Relaxed crystal structures

LaPd2VO6 (P42/mcm), relaxed in r2SCAN:
{"group": "P4_2/mcm", "cell": {"a": 5.387, "c": 8.896}, "sites": [["La", "2b", 0, 0, 0.25], ["Pd", "4f", 0, 0.5, 0], ["V", "2d", 0.5, 0.5, 0.25], ["O", "4i", 0.1711, 0.1711, 0], ["O", "8o", 0.3065, 0.3065, 0.3512]]}

LaPd2VO6 (P42/nbc), relaxed in r2SCAN:
{"group": "P4_2/nbc", "origin": 2, "cell": {"a": 7.689, "c": 8.681}, "sites": [["La", "4c", 0.25, 0.25, 0.25], ["Pd", "8e", 0, 0, 0], ["V", "4d", 0.75, 0.25, 0.75], ["O", "8h", 0.0827, 0.25, 0], ["O", "16k", 0.8152, 0.0644, 0.1536]]}

LaPd2VO6 (P-1), relaxed in r2SCAN:
{"group": "P-1", "cell": {"a": 6.701, "b": 6.205, "c": 8.563, "alpha": 83.13, "beta": 79.21, "gamma": 56.73}, "sites": [["La", "2i", 0.0295, 0.7588, 0.3563], ["Pd", "1a", 0, 0, 0], ["Pd", "1c", 0, 0.5, 0], ["Pd", "1d", 0.5, 0, 0], ["Pd", "1e", 0.5, 0.5, 0], ["V", "2i", 0.5394, 0.741, 0.3384], ["O", "2i", 0.1588, 0.1383, 0.101], ["O", "2i", 0.1604, 0.6381, 0.0903], ["O", "2i", 0.6051, 0.9448, 0.2264], ["O", "2i", 0.5156, 0.5415, 0.2333], ["O", "2i", 0.7771, 0.5784, 0.4496], ["O", "2i", 0.2591, 0.9022, 0.4573]]}

LaPd2VO6 (P-1), relaxed in r2SCAN:
{"group": "P-1", "cell": {"a": 6.615, "b": 6.207, "c": 32.265, "alpha": 86.6, "beta": 87.98, "gamma": 59.91}, "sites": [["La", "2i", 0.76, 0.8308, 0.222], ["La", "2i", 0.7575, 0.3071, 0.2995], ["La", "2i", 0.2543, 0.7849, 0.3797], ["La", "2i", 0.2514, 0.2616, 0.4601], ["Pd", "2i", 0.8847, 0.0446, 0.0434], ["Pd", "2i", 0.8844, 0.5448, 0.0432], ["Pd", "2i", 0.3827, 0.0464, 0.0433], ["Pd", "2i", 0.3839, 0.5455, 0.0432], ["Pd", "2i", 0.6575, 0.1381, 0.127], ["Pd", "2i", 0.6598, 0.6293, 0.1268], ["Pd", "2i", 0.1553, 0.1338, 0.1308], ["Pd", "2i", 0.1513, 0.6398, 0.1301], ["V", "2i", 0.2615, 0.8262, 0.2208], ["V", "2i", 0.2559, 0.3097, 0.2988], ["V", "2i", 0.7543, 0.7841, 0.3807], ["V", "2i", 0.7514, 0.2619, 0.4591], ["O", "2i", 0.0617, 0.1944, 0.0689], ["O", "2i", 0.0642, 0.6907, 0.0686], ["O", "2i", 0.7052, 0.8976, 0.0183], ["O", "2i", 0.7054, 0.3969, 0.0182], ["O", "2i", 0.8345, 0.2816, 0.1535], ["O", "2i", 0.8302, 0.7846, 0.1513], ["O", "2i", 0.4736, 0.9886, 0.104], ["O", "2i", 0.4711, 0.4911, 0.1046], ["O", "2i", 0.3183, 0.0207, 0.19], ["O", "2i", 0.2156, 0.6318, 0.1929], ["O", "2i", 0.5161, 0.6605, 0.2499], ["O", "2i", 0.0007, 0.9877, 0.2488], ["O", "2i", 0.5055, 0.152, 0.2697], ["O", "2i", 0.0051, 0.4886, 0.2706], ["O", "2i", 0.3338, 0.4752, 0.3283], ["O", "2i", 0.1792, 0.1225, 0.3278], ["O", "2i", 0.8349, 0.9669, 0.3511], ["O", "2i", 0.6764, 0.6171, 0.3514], ["O", "2i", 0.0036, 0.6034, 0.4091], ["O", "2i", 0.5027, 0.9497, 0.409], ["O", "2i", 0.0025, 0.097, 0.4307], ["O", "2i", 0.5021, 0.4435, 0.4307], ["O", "2i", 0.8303, 0.4276, 0.4886], ["O", "2i", 0.6706, 0.0789, 0.4885]]}

LaPd2VO6 (P-1), relaxed in r2SCAN:
{"group": "P-1", "cell": {"a": 5.79, "b": 5.969, "c": 9.318, "alpha": 69.14, "beta": 73.72, "gamma": 87.77}, "sites": [["La", "2i", 0.1682, 0.8039, 0.327], ["Pd", "1a", 0, 0, 0], ["Pd", "1c", 0, 0.5, 0], ["Pd", "2i", 0.4851, 0.2511, 0.0078], ["V", "2i", 0.4893, 0.3265, 0.3385], ["O", "2i", 0.1278, 0.1847, 0.1082], ["O", "2i", 0.1542, 0.6934, 0.0946], ["O", "2i", 0.4976, 0.1283, 0.238], ["O", "2i", 0.5454, 0.6311, 0.221], ["O", "2i", 0.1992, 0.3317, 0.4541], ["O", "2i", 0.6812, 0.2445, 0.4497]]}

LaPd2VO6 (P-1), relaxed in r2SCAN:
{"group": "P-1", "cell": {"a": 5.999, "b": 5.861, "c": 32.637, "alpha": 90.01, "beta": 88.29, "gamma": 87.25}, "sites": [["La", "2i", 0.9319, 0.9799, 0.2113], ["La", "2i", 0.7148, 0.5368, 0.2972], ["La", "2i", 0.2058, 0.5368, 0.3728], ["La", "2i", 0.3897, -0.0202, 0.4541], ["Pd", "2i", 0.8786, 0.9984, 0.0424], ["Pd", "2i", 0.879, 0.4982, 0.0424], ["Pd", "2i", 0.3774, 0.249, 0.0431], ["Pd", "2i", 0.3813, 0.7478, 0.0417], ["Pd", "2i", 0.6418, 0.9949, 0.1253], ["Pd", "2i", 0.6438, 0.4948, 0.127], ["Pd", "2i", 0.1324, 0.2467, 0.1278], ["Pd", "2i", 0.1427, 0.7415, 0.1262], ["V", "2i", 0.2443, 0.5004, 0.2143], ["V", "2i", 0.406, 0.0292, 0.2953], ["V", "2i", 0.8933, 0.031, 0.373], ["V", "2i", 0.7189, 0.5139, 0.4567], ["O", "2i", 0.0635, 0.2403, 0.0667], ["O", "2i", 0.0669, 0.741, 0.0655], ["O", "2i", 0.6908, 0.2561, 0.0192], ["O", "2i", 0.6945, 0.7556, 0.0181], ["O", "2i", 0.8213, 0.2321, 0.1518], ["O", "2i", 0.8305, 0.7421, 0.1506], ["O", "2i", 0.4491, 0.2558, 0.1041], ["O", "2i", 0.4566, 0.7493, 0.1025], ["O", "2i", 0.219, 0.2485, 0.1874], ["O", "2i", 0.2555, 0.7448, 0.1845], ["O", "2i", 0.0011, 0.5657, 0.243], ["O", "2i", 0.4742, 0.4793, 0.242], ["O", "2i", 0.6475, 0.9751, 0.2661], ["O", "2i", 0.1792, 0.0503, 0.2667], ["O", "2i", 0.4318, 0.2747, 0.3244], ["O", "2i", 0.4022, 0.7823, 0.3247], ["O", "2i", 0.9302, 0.2753, 0.3442], ["O", "2i", 0.8988, 0.7822, 0.3443], ["O", "2i", 0.1268, 0.9752, 0.402], ["O", "2i", 0.6569, 0.0569, 0.4015], ["O", "2i", -0.041, 0.4794, 0.4282], ["O", "2i", 0.4847, 0.5787, 0.4267], ["O", "2i", 0.7288, 0.761, 0.4849], ["O", "2i", 0.6807, 0.2691, 0.4843]]}

LaPd2VO6 (Pnma), relaxed in r2SCAN:
{"group": "Pnma", "cell": {"a": 12.816, "b": 5.414, "c": 8.264}, "sites": [["La", "4c", 0.1086, 0.25, 0.0126], ["Pd", "4c", 0.071, 0.75, 0.6709], ["Pd", "4c", 0.0597, 0.75, 0.3232], ["V", "4c", 0.1955, 0.25, 0.4408], ["O", "8d", 0.9913, 0.0019, 0.1786], ["O", "8d", 0.1262, 0.5178, 0.4925], ["O", "4c", 0.3136, 0.25, 0.5281], ["O", "4c", 0.2174, 0.25, 0.2412]]}

LaPd2VO6 (P-1), relaxed in r2SCAN:
{"group": "P-1", "cell": {"a": 6.203, "b": 6.351, "c": 16.655, "alpha": 79.69, "beta": 86.52, "gamma": 63.84}, "sites": [["La", "2i", 0.0041, 0.21, 0.08], ["La", "2i", 0.4855, 0.8655, 0.7673], ["Pd", "2i", 0.1888, 0.1478, 0.4203], ["Pd", "2i", 0.19, 0.655, 0.4124], ["Pd", "2i", 0.3043, 0.8505, 0.5803], ["Pd", "2i", 0.3081, 0.3438, 0.5857], ["V", "2i", 0.011, 0.6318, 0.2357], ["V", "2i", 0.4945, 0.2885, 0.9195], ["O", "2i", 0.0196, 0.998, 0.3671], ["O", "2i", 0.0828, 0.0804, 0.8199], ["O", "2i", 0.1059, 0.4031, 0.1786], ["O", "2i", 0.1398, 0.6884, 0.5341], ["O", "2i", 0.2337, 0.3502, 0.7093], ["O", "2i", 0.245, 0.3363, 0.977], ["O", "2i", 0.2485, 0.8135, 0.0233], ["O", "2i", 0.2559, 0.5492, 0.2958], ["O", "2i", 0.361, 0.312, 0.466], ["O", "2i", 0.4091, 0.5667, 0.8623], ["O", "2i", 0.427, 0.9363, 0.1365], ["O", "2i", 0.483, 0.0009, 0.6283]]}
